Relaxed structures from a DFT study of these cases:
- HfI4 adsorbed on a full inhibitor layer of butanethiol (bound by BuSH → C4H9* + S* + ½ H2; 2.7 per nm²) on bare W(110)
- the reaction HfI4 → HfI3* + I* at a full inhibitor layer of butanethiol (bound by BuSH → C4H9* + S* + ½ H2; 2.7 per nm²) on bare W(110)
- the reaction [S]* + HfI4 → I* + [S]HfI3* at a full inhibitor layer of butanethiol (bound by BuSH → C4H9* + S* + ½ H2; 2.7 per nm²) on bare W(110)
- HfI4 adsorbed on a full inhibitor layer of butanethiol (bound by BuSH → C4H9* + S* + ½ H2; 2.7 per nm²), less one molecule per cell, on bare W(110)
- the reaction HfI4 → HfI3* + I* at a full inhibitor layer of butanethiol (bound by BuSH → C4H9* + S* + ½ H2; 2.7 per nm²), less one molecule per cell, on bare W(110)

They can include metastable forms and reference structures, such as a clean host or a free molecule. Learned potentials proposed many of the starting structures, and made any amorphous part.

A slab (C16H36HfI4S4W84), relaxed in r2SCAN+rVV10 with the first 42 atoms held:
145
Lattice="12.9382 0 0 -5.9863 11.47 0 0 0 27.5" pbc="T T F"
W 3.862 0.273 6
W 11.586 0.819 6
W 6.373 1.365 6
W 1.159 1.912 6
W 8.883 2.458 6
W 3.669 3.004 6
W -1.545 3.55 6
W 6.179 4.096 6
W 0.965 4.643 6
W 8.69 5.189 6
W 3.476 5.735 6
W -1.738 6.281 6
W 5.986 6.827 6
W 0.772 7.374 6
W 8.497 7.92 6
W 3.283 8.466 6
W -1.931 9.012 6
W 5.793 9.558 6
W 0.579 10.104 6
W -4.635 10.651 6
W 3.09 11.197 6
W 0 0 8.235
W 7.724 0.546 8.235
W 2.51 1.092 8.235
W 10.235 1.639 8.235
W 5.021 2.185 8.235
W -0.193 2.731 8.235
W 7.531 3.277 8.235
W 2.317 3.823 8.235
W 10.042 4.37 8.235
W 4.828 4.916 8.235
W -0.386 5.462 8.235
W 7.338 6.008 8.235
W 2.124 6.554 8.235
W -3.09 7.101 8.235
W 4.635 7.647 8.235
W -0.579 8.193 8.235
W 7.145 8.739 8.235
W 1.931 9.285 8.235
W -3.283 9.832 8.235
W 4.441 10.378 8.235
W -0.772 10.924 8.235
W -1.538 3.551 10.408
W 0.578 10.111 10.436
W 3.884 0.256 10.455
W 11.595 0.825 10.474
W 6.376 1.365 10.465
W 1.169 1.902 10.472
W 8.882 2.458 10.471
W 3.673 3.011 10.477
W 6.175 4.108 10.506
W 0.979 4.639 10.467
W 8.691 5.199 10.476
W 3.472 5.744 10.518
W -1.748 6.287 10.488
W 5.969 6.828 10.472
W 0.773 7.367 10.485
W 8.48 7.923 10.483
W 3.277 8.468 10.461
W -1.94 9.007 10.489
W 5.791 9.564 10.477
W -4.633 10.659 10.491
W 3.099 11.201 10.471
W 7.812 0.509 12.618
W 2.582 1.092 12.583
W -0.25 2.801 12.598
W 7.52 3.24 12.644
W 10.046 4.318 12.595
W -0.587 8.264 12.649
W 7.149 8.751 12.616
W 1.918 9.246 12.588
W 4.503 10.429 12.636
W -0.757 10.935 12.634
W 0.062 0.035 12.735
W 10.265 1.641 12.691
W 5.085 2.145 12.709
W 2.32 3.82 12.683
W 4.761 4.8 12.677
W -0.426 5.462 12.652
W 7.297 6.081 12.733
W 2.095 6.553 12.711
W -3.131 7.116 12.7
W -3.316 9.838 12.746
W 4.639 7.695 12.752
S 1.183 1.975 14.332
C 2.792 8.002 14.339
C 9.505 0.348 14.399
S 8.504 4.678 14.36
S -1.427 6.831 14.401
C -5.029 9.949 14.39
S 5.545 6.179 14.512
C 5.034 0.879 14.619
H 10.606 2.307 14.564
H 2.301 9.01 14.577
H -0.891 11.197 14.618
H 8.433 0.167 14.682
H 1.59 6.149 14.726
H 3.839 8.22 14.688
H 7.278 9.087 14.745
H -2.769 9.924 14.683
H 7.258 10.827 14.698
H 4.027 10.861 14.72
H 4.048 1 15.089
H 7.062 1.466 15.14
C 10.056 1.514 15.208
C 2.189 6.967 15.264
C -3.772 9.998 15.254
C 6.104 1.284 15.643
H 9.225 2.107 15.601
H 2.993 6.378 15.721
H -3.688 10.987 15.714
H -3.791 7.923 15.806
H 0.504 8.15 15.832
H 11.894 0.626 15.859
H 5.832 2.249 16.077
H -0.899 3.126 16.245
C 11.065 1.19 16.298
C 1.267 7.544 16.332
C -3.708 8.894 16.305
H 0.614 10.769 16.304
H -1.549 8.921 16.513
I 3.598 3.812 16.608
H 0.093 5.74 16.601
C 6.287 0.252 16.754
H 1.866 8.23 16.944
H -4.589 8.992 16.947
H 10.588 0.527 17.028
C 11.576 2.454 16.973
I 5.252 8.783 17.021
C -2.442 8.963 17.142
H 5.315 0.062 17.223
Hf 5.184 6.004 17.188
C 0.626 6.477 17.206
H 8.265 0.905 17.362
H 10.757 2.997 17.453
H -0.616 2.224 17.735
H -2.404 9.889 17.721
C 7.291 0.691 17.809
I 7.642 5.166 17.807
H 1.375 5.951 17.798
H -2.398 8.128 17.842
H -0.092 6.926 17.895
H 6.955 1.6 18.313
H 1.453 11.39 18.568
I 4.058 6.2 19.662

A slab (C16H36HfI4S4W84), relaxed in r2SCAN+rVV10 with the first 42 atoms held:
145
Lattice="12.9382 0 0 -5.9863 11.47 0 0 0 27.5" pbc="T T F"
W 3.862 0.273 6
W 11.586 0.819 6
W 6.373 1.365 6
W 1.159 1.912 6
W 8.883 2.458 6
W 3.669 3.004 6
W -1.545 3.55 6
W 6.179 4.096 6
W 0.965 4.643 6
W 8.69 5.189 6
W 3.476 5.735 6
W -1.738 6.281 6
W 5.986 6.827 6
W 0.772 7.374 6
W 8.497 7.92 6
W 3.283 8.466 6
W -1.931 9.012 6
W 5.793 9.558 6
W 0.579 10.104 6
W -4.635 10.651 6
W 3.09 11.197 6
W 0 0 8.235
W 7.724 0.546 8.235
W 2.51 1.092 8.235
W 10.235 1.639 8.235
W 5.021 2.185 8.235
W -0.193 2.731 8.235
W 7.531 3.277 8.235
W 2.317 3.823 8.235
W 10.042 4.37 8.235
W 4.828 4.916 8.235
W -0.386 5.462 8.235
W 7.338 6.008 8.235
W 2.124 6.554 8.235
W -3.09 7.101 8.235
W 4.635 7.647 8.235
W -0.579 8.193 8.235
W 7.145 8.739 8.235
W 1.931 9.285 8.235
W -3.283 9.832 8.235
W 4.441 10.378 8.235
W -0.772 10.924 8.235
W -1.538 3.55 10.407
W 0.578 10.112 10.436
W 3.884 0.257 10.454
W 11.594 0.824 10.475
W 6.376 1.365 10.466
W 1.169 1.902 10.473
W 8.882 2.458 10.473
W 3.673 3.011 10.478
W 6.176 4.109 10.506
W 0.978 4.638 10.468
W 8.691 5.199 10.476
W 3.472 5.744 10.519
W -1.749 6.286 10.488
W 5.969 6.828 10.471
W 0.772 7.367 10.486
W 8.481 7.923 10.484
W 3.276 8.468 10.462
W -1.941 9.006 10.49
W 5.792 9.563 10.476
W -4.633 10.659 10.491
W 3.099 11.201 10.472
W 7.809 0.509 12.622
W 2.582 1.091 12.586
W -0.253 2.799 12.599
W 7.521 3.241 12.645
W 10.048 4.317 12.597
W -0.587 8.265 12.648
W 7.148 8.753 12.617
W 1.917 9.246 12.589
W 4.504 10.427 12.634
W -0.763 10.934 12.634
W 0.063 0.036 12.734
W 10.263 1.639 12.693
W 5.088 2.146 12.706
W 2.318 3.82 12.681
W 4.76 4.801 12.68
W -0.427 5.463 12.652
W 7.295 6.082 12.733
W 2.095 6.552 12.712
W -3.132 7.112 12.703
W -3.317 9.837 12.746
W 4.639 7.694 12.752
S 1.196 2.001 14.335
C 2.792 7.997 14.339
C 9.518 0.34 14.397
S 8.511 4.685 14.362
S -1.424 6.837 14.402
C -5.03 9.954 14.39
S 5.55 6.184 14.514
C 4.992 0.873 14.614
H 10.572 2.319 14.575
H 2.3 9.005 14.577
H -0.921 11.197 14.641
H 8.45 0.135 14.673
H 1.575 6.154 14.725
H 3.838 8.215 14.688
H 7.281 9.09 14.747
H -2.769 9.916 14.68
H 7.256 10.831 14.701
H 4.051 10.858 14.718
H 4 1.008 15.067
H 7.045 1.143 15.213
C 10.041 1.512 15.215
C 2.19 6.959 15.264
C -3.771 10.002 15.252
C 6.049 1.315 15.631
H 9.193 2.082 15.608
H 2.992 6.36 15.709
H -3.68 10.995 15.703
H 5.994 2.397 15.782
H -3.806 7.934 15.827
H 11.885 0.642 15.878
H 0.524 8.16 15.857
H -0.915 3.143 16.233
C 11.051 1.207 16.309
C 1.284 7.541 16.345
C -3.708 8.91 16.315
H -1.549 8.877 16.5
H 0.063 5.77 16.62
I 3.687 3.825 16.666
H -0.005 10.983 16.796
C 5.934 0.596 16.971
H 10.577 0.551 17.046
C 11.556 2.482 16.969
H 1.899 8.215 16.954
I 5.247 8.829 17.001
H -4.581 9.025 16.964
C -2.432 8.975 17.137
Hf 5.228 6.055 17.203
C 0.64 6.478 17.22
H 4.948 0.798 17.404
H 10.732 3.031 17.433
H 8.018 0.798 17.537
H -0.642 2.265 17.74
H -2.357 9.923 17.675
I 7.721 5.321 17.815
H 1.393 5.915 17.775
C 7.026 1.017 17.944
H -0.037 6.935 17.943
H -2.405 8.168 17.87
H 6.978 2.09 18.142
H 6.939 0.495 18.899
I 4.111 6.26 19.68

A slab (C16H36S4W84), relaxed in r2SCAN+rVV10 with the first 42 atoms held:
140
Lattice="12.9382 0 0 -5.9863 11.47 0 0 0 25" pbc="T T F"
W 3.862 0.273 6
W 11.586 0.819 6
W 6.373 1.365 6
W 1.159 1.912 6
W 8.883 2.458 6
W 3.669 3.004 6
W -1.545 3.55 6
W 6.179 4.096 6
W 0.965 4.643 6
W 8.69 5.189 6
W 3.476 5.735 6
W -1.738 6.281 6
W 5.986 6.827 6
W 0.772 7.374 6
W 8.497 7.92 6
W 3.283 8.466 6
W -1.931 9.012 6
W 5.793 9.558 6
W 0.579 10.104 6
W -4.635 10.651 6
W 3.09 11.197 6
W 0 0 8.235
W 7.724 0.546 8.235
W 2.51 1.092 8.235
W 10.235 1.639 8.235
W 5.021 2.185 8.235
W -0.193 2.731 8.235
W 7.531 3.277 8.235
W 2.317 3.823 8.235
W 10.042 4.37 8.235
W 4.828 4.916 8.235
W -0.386 5.462 8.235
W 7.338 6.008 8.235
W 2.124 6.554 8.235
W -3.09 7.101 8.235
W 4.635 7.647 8.235
W -0.579 8.193 8.235
W 7.145 8.739 8.235
W 1.931 9.285 8.235
W -3.283 9.832 8.235
W 4.441 10.378 8.235
W -0.772 10.924 8.235
W -1.541 3.56 10.419
W 3.273 8.481 10.441
W 0.588 10.101 10.447
W 3.878 0.26 10.459
W 11.592 0.817 10.477
W 6.374 1.358 10.465
W 1.17 1.906 10.477
W 8.883 2.457 10.479
W 3.673 2.977 10.479
W 6.181 4.107 10.498
W 0.971 4.629 10.483
W 8.696 5.194 10.471
W 3.461 5.724 10.495
W -1.746 6.282 10.499
W 5.963 6.829 10.46
W 0.759 7.353 10.486
W 8.476 7.918 10.469
W -1.939 9.005 10.486
W 5.791 9.569 10.476
W -4.63 10.662 10.507
W 3.1 11.212 10.472
W 7.782 0.525 12.641
W -0.25 2.74 12.581
W 7.538 3.236 12.637
W 10.056 4.319 12.624
W 4.755 4.871 12.633
W 2.107 6.609 12.625
W 7.147 8.73 12.61
W 1.906 9.241 12.583
W 4.436 10.369 12.645
W -0.776 10.923 12.622
W 0.059 0.024 12.744
W 2.614 1.093 12.658
W 10.266 1.618 12.688
W 5.074 2.189 12.72
W 2.272 3.828 12.74
W 7.344 6.052 12.7
W -3.089 7.103 12.679
W 4.609 7.688 12.672
W -0.567 8.269 12.664
W -3.341 9.794 12.725
W -0.355 5.431 12.774
C 9.503 0.292 14.371
C 4.492 0.84 14.435
S 1.042 1.858 14.382
S 8.465 4.656 14.4
S 5.548 6.306 14.416
S -1.475 6.905 14.429
C -5.082 9.883 14.424
C 1.436 5.339 14.463
H 5.587 2.798 14.616
H 2.269 4.524 14.578
H 2.093 6.259 14.645
H 8.403 0.231 14.662
H 10.566 2.234 14.674
H -2.827 9.82 14.722
H 3.896 10.73 14.657
H 7.215 10.761 14.733
H -1.065 11.282 14.662
H 3.453 0.766 14.803
H 7.229 9.022 14.772
C 5.242 1.884 15.244
C 10.191 1.324 15.261
C -3.819 9.924 15.284
H 6.197 1.475 15.583
H 11.117 0.899 15.657
H -0.085 4.441 15.736
H -3.736 10.912 15.747
C 0.709 5.191 15.816
H 8.425 2.336 15.922
H 3.533 2.927 15.947
H -3.849 7.86 15.878
H 0.22 6.141 16.037
C 9.324 1.904 16.37
C 4.436 2.49 16.38
C -3.776 8.841 16.358
H 10.388 3.781 16.536
H 5.524 4.358 16.507
H -1.622 8.841 16.588
H 2.011 3.819 16.839
H 9 1.079 17.017
H 4.111 1.678 17.042
C 1.633 4.836 16.976
H 2.505 5.501 16.968
H -4.668 8.955 16.984
C 10.066 2.958 17.179
C 5.217 3.536 17.159
C -2.518 8.935 17.207
H 6.12 3.102 17.598
H 10.952 2.533 17.657
H -2.47 9.895 17.731
H 9.43 3.379 17.96
H 4.617 3.955 17.968
H -2.488 8.142 17.956
H 0.041 4.266 18.332
C 0.907 4.932 18.312
H 0.546 5.948 18.488
H 1.559 4.658 19.143

A slab (C16H36HfI4S4W84), relaxed in r2SCAN+rVV10 with the first 42 atoms held:
145
Lattice="12.9382 0 0 -5.9863 11.47 0 0 0 27.5" pbc="T T F"
W 3.862 0.273 6
W 11.586 0.819 6
W 6.373 1.365 6
W 1.159 1.912 6
W 8.883 2.458 6
W 3.669 3.004 6
W -1.545 3.55 6
W 6.179 4.096 6
W 0.965 4.643 6
W 8.69 5.189 6
W 3.476 5.735 6
W -1.738 6.281 6
W 5.986 6.827 6
W 0.772 7.374 6
W 8.497 7.92 6
W 3.283 8.466 6
W -1.931 9.012 6
W 5.793 9.558 6
W 0.579 10.104 6
W -4.635 10.651 6
W 3.09 11.197 6
W 0 0 8.235
W 7.724 0.546 8.235
W 2.51 1.092 8.235
W 10.235 1.639 8.235
W 5.021 2.185 8.235
W -0.193 2.731 8.235
W 7.531 3.277 8.235
W 2.317 3.823 8.235
W 10.042 4.37 8.235
W 4.828 4.916 8.235
W -0.386 5.462 8.235
W 7.338 6.008 8.235
W 2.124 6.554 8.235
W -3.09 7.101 8.235
W 4.635 7.647 8.235
W -0.579 8.193 8.235
W 7.145 8.739 8.235
W 1.931 9.285 8.235
W -3.283 9.832 8.235
W 4.441 10.378 8.235
W -0.772 10.924 8.235
W -1.529 3.539 10.382
W 8.69 5.187 10.434
W 5.968 6.829 10.424
W 3.894 0.261 10.457
W 11.587 0.81 10.474
W 6.376 1.368 10.493
W 1.179 1.905 10.465
W 8.875 2.451 10.463
W 3.683 3.002 10.468
W 6.179 4.086 10.502
W 0.97 4.637 10.476
W 3.448 5.731 10.483
W -1.74 6.292 10.494
W 0.774 7.372 10.494
W 8.483 7.931 10.49
W 3.259 8.473 10.464
W -1.943 9.009 10.486
W 5.791 9.57 10.503
W 0.595 10.102 10.458
W -4.64 10.652 10.505
W 3.097 11.188 10.499
W 10.061 4.303 12.521
W 7.798 0.521 12.627
W 2.587 1.139 12.576
W -0.272 2.776 12.563
W 4.809 4.835 12.606
W 7.291 6.075 12.624
W 4.632 7.614 12.644
W -0.565 8.263 12.638
W -0.757 10.941 12.63
W 0.029 0.037 12.74
W 10.228 1.651 12.684
W 7.513 3.345 12.722
W 2.253 3.839 12.746
W -0.447 5.461 12.669
W 2.171 6.483 12.714
W -3.132 7.062 12.72
W 7.136 8.75 12.68
W 1.919 9.214 12.73
W -3.327 9.834 12.746
W 4.421 10.383 12.712
W 5.045 2.098 12.806
S 1.13 1.912 14.316
S 8.753 5.079 14.308
C 9.39 0.533 14.432
S -1.382 6.917 14.404
C -4.952 10.053 14.397
H 10.442 2.505 14.506
S 6.235 7.226 14.452
H -1.098 10.949 14.625
H 8.322 0.299 14.682
C 5.039 0.607 14.706
C 2.071 5.053 14.673
H 2.426 6.132 14.736
H -2.711 9.914 14.666
H -5.568 10.954 14.707
H 7.347 9.244 14.797
H 3.957 11.09 14.798
I 5.595 3.763 15.029
H 4.055 0.888 15.101
H 2.977 4.614 15.106
C 9.809 1.795 15.169
H 0.012 4.547 15.199
H 8.906 2.392 15.324
Hf 4.158 8.326 15.348
C -3.693 10.033 15.254
H 6.809 1.536 15.612
I 1.455 8.859 15.614
C 0.924 4.916 15.688
H -3.75 7.947 15.742
H -3.555 11.008 15.732
C 6.085 0.745 15.822
H 0.69 11.301 15.862
H 0.667 5.921 16.041
H 11.611 1.363 16.273
C -3.673 8.899 16.277
H -1.771 3.858 16.393
C 10.609 1.758 16.459
H -1.521 8.921 16.558
H 0.741 3.061 16.801
C 1.217 4.038 16.92
H -4.573 8.988 16.893
H 2.293 3.846 16.988
C 10.683 3.149 17.07
I 5.556 9.966 17.058
C 5.495 0.967 17.211
H 10.121 1.07 17.153
H 4.792 1.807 17.189
C -2.435 8.921 17.157
H 9.683 3.533 17.287
I 4.089 6.383 17.356
H 4.911 0.086 17.497
H -2.403 8.046 17.807
H -2.425 9.81 17.792
H 7.149 2.131 17.985
H 11.249 3.134 18.001
H -0.321 4.954 18.147
C 6.588 1.227 18.239
C 0.736 4.689 18.212
H 7.296 0.395 18.271
H 1.294 5.607 18.408
H 0.864 4.026 19.069
H 6.181 1.36 19.243

A slab (C16H36HfI4S4W84), relaxed in r2SCAN+rVV10 with the first 42 atoms held:
145
Lattice="12.9382 0 0 -5.9863 11.47 0 0 0 27.5" pbc="T T F"
W 3.862 0.273 6
W 11.586 0.819 6
W 6.373 1.365 6
W 1.159 1.912 6
W 8.883 2.458 6
W 3.669 3.004 6
W -1.545 3.55 6
W 6.179 4.096 6
W 0.965 4.643 6
W 8.69 5.189 6
W 3.476 5.735 6
W -1.738 6.281 6
W 5.986 6.827 6
W 0.772 7.374 6
W 8.497 7.92 6
W 3.283 8.466 6
W -1.931 9.012 6
W 5.793 9.558 6
W 0.579 10.104 6
W -4.635 10.651 6
W 3.09 11.197 6
W 0 0 8.235
W 7.724 0.546 8.235
W 2.51 1.092 8.235
W 10.235 1.639 8.235
W 5.021 2.185 8.235
W -0.193 2.731 8.235
W 7.531 3.277 8.235
W 2.317 3.823 8.235
W 10.042 4.37 8.235
W 4.828 4.916 8.235
W -0.386 5.462 8.235
W 7.338 6.008 8.235
W 2.124 6.554 8.235
W -3.09 7.101 8.235
W 4.635 7.647 8.235
W -0.579 8.193 8.235
W 7.145 8.739 8.235
W 1.931 9.285 8.235
W -3.283 9.832 8.235
W 4.441 10.378 8.235
W -0.772 10.924 8.235
W -1.526 3.55 10.393
W 8.692 5.183 10.446
W 5.968 6.823 10.428
W 3.894 0.26 10.454
W 11.584 0.803 10.468
W 6.376 1.372 10.496
W 1.179 1.903 10.459
W 8.872 2.458 10.473
W 3.684 3.004 10.468
W 6.176 4.09 10.511
W 0.965 4.635 10.479
W 3.447 5.733 10.474
W -1.744 6.283 10.499
W 0.765 7.36 10.504
W 8.481 7.924 10.491
W 3.264 8.482 10.451
W -1.939 9.005 10.482
W 5.794 9.563 10.489
W 0.595 10.108 10.455
W -4.639 10.644 10.5
W 3.089 11.196 10.492
W -0.269 2.738 12.546
W 10.086 4.296 12.549
W 7.793 0.548 12.64
W 2.585 1.122 12.571
W 4.777 4.85 12.628
W 7.299 6.071 12.631
W 4.615 7.613 12.634
W -0.572 8.274 12.628
W -0.763 10.952 12.626
W 0.032 0.025 12.735
W 10.246 1.651 12.672
W 7.515 3.341 12.736
W 2.256 3.81 12.704
W 2.144 6.568 12.658
W -3.093 7.044 12.708
W 7.13 8.729 12.672
W 1.904 9.245 12.719
W -3.336 9.826 12.741
W 4.406 10.381 12.71
W 5.04 2.109 12.803
W -0.348 5.442 12.793
C 9.462 0.457 14.349
S 1.085 1.835 14.308
S 8.72 5.012 14.323
S -1.412 6.977 14.426
C -4.948 10.025 14.381
C 1.408 5.217 14.48
S 6.199 7.223 14.458
H 10.603 2.367 14.562
H 2.209 4.393 14.594
H 3.955 10.878 14.606
H -1.147 10.953 14.589
H 8.415 0.32 14.727
C 4.946 0.618 14.689
H -2.725 9.827 14.693
H -5.564 10.917 14.702
H 2.074 6.084 14.758
H 7.338 9.206 14.75
H 3.934 0.854 15.04
I 5.451 3.793 15.058
C 10.2 1.483 15.189
Hf 4.161 8.471 15.29
C -3.708 9.978 15.266
H -0.426 4.533 15.479
H 11.117 1.041 15.585
I 1.443 8.962 15.576
H 6.64 1.57 15.709
C 0.538 4.975 15.748
H -3.559 10.949 15.748
H -3.824 7.894 15.756
C 5.916 0.771 15.871
H 8.508 2.618 15.867
H 0.534 11.338 15.953
H 0.312 5.962 16.162
C 9.383 2.122 16.3
C -3.747 8.846 16.292
H 10.548 3.939 16.49
H 0.953 3.055 16.651
H -1.604 8.846 16.65
C 1.18 4.107 16.84
H 2.268 4.202 16.806
H 9.012 1.315 16.94
H -4.665 8.956 16.875
H 4.502 1.816 17.123
C 10.205 3.108 17.112
I 5.46 10.18 17.069
C 5.206 0.979 17.206
C -2.54 8.844 17.215
I 3.948 6.5 17.265
H 4.601 0.094 17.427
H 11.085 2.619 17.539
H 9.621 3.529 17.932
H -2.538 7.957 17.85
H -2.545 9.721 17.867
H 6.764 2.148 18.154
C 0.675 4.505 18.221
C 6.187 1.238 18.341
H -0.416 4.47 18.267
H 6.896 0.412 18.442
H 0.989 5.523 18.465
H 1.064 3.839 18.993
H 5.675 1.358 19.297

A slab (C16H36S4W84), relaxed in r2SCAN+rVV10 with the first 42 atoms held:
140
Lattice="12.9382 0 0 -5.9863 11.47 0 0 0 25" pbc="T T F"
W 3.862 0.273 6
W 11.586 0.819 6
W 6.373 1.365 6
W 1.159 1.912 6
W 8.883 2.458 6
W 3.669 3.004 6
W -1.545 3.55 6
W 6.179 4.096 6
W 0.965 4.643 6
W 8.69 5.189 6
W 3.476 5.735 6
W -1.738 6.281 6
W 5.986 6.827 6
W 0.772 7.374 6
W 8.497 7.92 6
W 3.283 8.466 6
W -1.931 9.012 6
W 5.793 9.558 6
W 0.579 10.104 6
W -4.635 10.651 6
W 3.09 11.197 6
W 0 0 8.235
W 7.724 0.546 8.235
W 2.51 1.092 8.235
W 10.235 1.639 8.235
W 5.021 2.185 8.235
W -0.193 2.731 8.235
W 7.531 3.277 8.235
W 2.317 3.823 8.235
W 10.042 4.37 8.235
W 4.828 4.916 8.235
W -0.386 5.462 8.235
W 7.338 6.008 8.235
W 2.124 6.554 8.235
W -3.09 7.101 8.235
W 4.635 7.647 8.235
W -0.579 8.193 8.235
W 7.145 8.739 8.235
W 1.931 9.285 8.235
W -3.283 9.832 8.235
W 4.441 10.378 8.235
W -0.772 10.924 8.235
W -1.541 3.56 10.418
W 3.272 8.481 10.441
W 0.588 10.101 10.447
W 3.878 0.26 10.459
W 11.591 0.818 10.477
W 6.373 1.359 10.465
W 1.169 1.906 10.477
W 8.882 2.458 10.479
W 3.672 2.977 10.479
W 6.182 4.108 10.497
W 0.971 4.628 10.484
W 8.697 5.195 10.471
W 3.461 5.724 10.495
W -1.745 6.283 10.499
W 5.963 6.83 10.458
W 0.759 7.353 10.486
W 8.477 7.918 10.471
W -1.939 9.006 10.486
W 5.79 9.569 10.475
W -4.631 10.661 10.508
W 3.1 11.212 10.471
W 7.78 0.527 12.639
W -0.25 2.74 12.582
W 7.538 3.238 12.637
W 10.058 4.319 12.62
W 4.756 4.873 12.633
W 2.106 6.607 12.626
W 7.148 8.728 12.609
W 1.906 9.243 12.583
W 4.435 10.37 12.644
W -0.776 10.925 12.623
W 0.057 0.021 12.747
W 2.612 1.094 12.657
W 10.265 1.619 12.688
W 5.071 2.193 12.72
W 2.27 3.829 12.739
W 7.342 6.053 12.698
W -3.087 7.103 12.682
W 4.606 7.688 12.67
W -0.566 8.273 12.662
W -3.34 9.796 12.725
W -0.357 5.431 12.775
C 9.498 0.293 14.369
C 4.495 0.838 14.435
S 1.036 1.849 14.383
S 8.471 4.664 14.398
S 5.55 6.311 14.416
S -1.467 6.913 14.429
C -5.084 9.879 14.426
C 1.444 5.338 14.465
H 5.561 2.808 14.623
H 2.273 4.521 14.58
H 8.398 0.228 14.66
H 10.559 2.235 14.681
H 2.101 6.254 14.653
H -2.829 9.819 14.721
H 3.892 10.73 14.655
H 7.212 10.757 14.734
H -1.062 11.279 14.663
H 3.457 0.764 14.805
H 7.228 9.017 14.773
C 5.245 1.882 15.245
C 10.179 1.325 15.264
C -3.82 9.923 15.284
H 6.211 1.483 15.562
H 11.103 0.9 15.668
H -0.117 4.466 15.711
H -3.738 10.913 15.745
C 0.702 5.185 15.81
H 8.411 2.342 15.912
H -3.846 7.86 15.881
H 3.514 2.85 16.004
H 0.246 6.147 16.05
C 9.303 1.902 16.368
C 4.452 2.457 16.405
C -3.775 8.841 16.359
H 5.429 4.384 16.5
H 10.368 3.777 16.559
H -1.622 8.847 16.588
H 1.945 3.739 16.797
H 8.967 1.076 17.006
C 1.606 4.765 16.965
H 2.503 5.395 16.98
H -4.667 8.955 16.986
H 4.191 1.633 17.079
C 10.04 2.948 17.192
C 5.21 3.54 17.155
C -2.516 8.938 17.208
H 6.16 3.16 17.539
H 10.923 2.518 17.671
H -2.471 9.897 17.733
H 9.399 3.362 17.973
H 4.63 3.913 18.001
H -2.484 8.144 17.956
H -0.025 4.233 18.286
C 0.878 4.848 18.299
H 0.574 5.875 18.516
H 1.508 4.504 19.121

A slab (C16H36HfI4S4W84), relaxed in r2SCAN+rVV10 with the first 42 atoms held:
145
Lattice="12.9382 0 0 -5.9863 11.47 0 0 0 27.5" pbc="T T F"
W 3.862 0.273 6
W 11.586 0.819 6
W 6.373 1.365 6
W 1.159 1.912 6
W 8.883 2.458 6
W 3.669 3.004 6
W -1.545 3.55 6
W 6.179 4.096 6
W 0.965 4.643 6
W 8.69 5.189 6
W 3.476 5.735 6
W -1.738 6.281 6
W 5.986 6.827 6
W 0.772 7.374 6
W 8.497 7.92 6
W 3.283 8.466 6
W -1.931 9.012 6
W 5.793 9.558 6
W 0.579 10.104 6
W -4.635 10.651 6
W 3.09 11.197 6
W 0 0 8.235
W 7.724 0.546 8.235
W 2.51 1.092 8.235
W 10.235 1.639 8.235
W 5.021 2.185 8.235
W -0.193 2.731 8.235
W 7.531 3.277 8.235
W 2.317 3.823 8.235
W 10.042 4.37 8.235
W 4.828 4.916 8.235
W -0.386 5.462 8.235
W 7.338 6.008 8.235
W 2.124 6.554 8.235
W -3.09 7.101 8.235
W 4.635 7.647 8.235
W -0.579 8.193 8.235
W 7.145 8.739 8.235
W 1.931 9.285 8.235
W -3.283 9.832 8.235
W 4.441 10.378 8.235
W -0.772 10.924 8.235
W -1.551 3.557 10.424
W 0.58 10.108 10.439
W 3.892 0.267 10.458
W 11.588 0.824 10.471
W 6.372 1.359 10.466
W 1.165 1.911 10.462
W 8.882 2.462 10.473
W 3.679 3.019 10.5
W 6.169 4.101 10.521
W 0.973 4.64 10.451
W 8.695 5.193 10.475
W 3.468 5.735 10.522
W -1.744 6.285 10.478
W 5.966 6.822 10.486
W 0.776 7.366 10.482
W 8.479 7.923 10.481
W 3.275 8.47 10.451
W -1.933 9.01 10.478
W 5.797 9.568 10.472
W -4.637 10.655 10.479
W 3.098 11.2 10.467
W 2.542 1.08 12.549
W 7.812 0.507 12.61
W -0.246 2.797 12.591
W 7.509 3.209 12.639
W 10.019 4.354 12.649
W -0.412 5.451 12.634
W -0.584 8.243 12.647
W 7.174 8.747 12.617
W 1.922 9.235 12.608
W 4.483 10.411 12.639
W -0.748 10.912 12.632
W 0.037 0.023 12.73
W 10.266 1.642 12.682
W 2.302 3.815 12.704
W 4.824 4.889 12.694
W 2.102 6.585 12.707
W -3.098 7.14 12.666
W 4.645 7.73 12.689
W -3.307 9.855 12.735
W 5.059 2.103 12.835
W 7.417 6.027 12.754
S 1.057 1.793 14.32
C 9.493 0.337 14.361
S 5.682 6.421 14.441
S -1.442 6.761 14.392
C -4.99 9.951 14.396
S 8.404 4.44 14.517
C 2.63 7.987 14.473
H -2.719 10.258 14.542
H 8.41 0.204 14.639
H 10.694 2.214 14.614
H -0.601 10.991 14.605
C 5.194 0.654 14.688
H 1.668 6.003 14.748
H 2.175 9.016 14.652
H 3.964 10.811 14.665
H 7.248 10.803 14.671
H 7.404 9.086 14.839
H 3.654 8.115 14.865
I 3.879 3.625 15.013
H 4.208 0.655 15.163
C 10.098 1.435 15.222
C -3.699 10.179 15.173
H 7.06 1.63 15.281
C 1.864 6.977 15.312
H 0.852 7.348 15.488
H 9.301 2.051 15.646
H -3.72 11.188 15.598
C 6.22 1.101 15.748
H 11.881 0.41 15.816
H -3.43 8.155 15.783
H -1.22 9.318 16.096
H 1.309 10.718 16.066
C -3.372 9.15 16.234
C 11.069 0.966 16.295
Hf 7.379 5.952 16.297
H 5.737 1.853 16.376
H -0.834 2.863 16.465
H 3.527 6.198 16.451
C 2.521 6.587 16.63
C 0.768 11.466 16.662
H 1.517 4.671 16.816
H 10.548 0.252 16.942
C -2.008 9.365 16.851
H -4.138 9.199 17.008
C 11.618 2.126 17.111
H -0.067 10.93 17.109
H 2.656 7.502 17.219
H -1.968 10.342 17.339
H 8.439 1.173 17.392
C 1.679 5.581 17.401
I 6.221 8.257 17.38
H 10.818 2.639 17.649
H 0.694 5.994 17.635
H -1.797 8.605 17.604
I 9.738 5.857 17.684
C 7.642 0.535 17.777
H -0.586 1.782 17.841
I 6.073 4.27 17.951
H 2.161 5.298 18.338
H 2.117 11.195 18.345
H 7.06 1.142 18.472
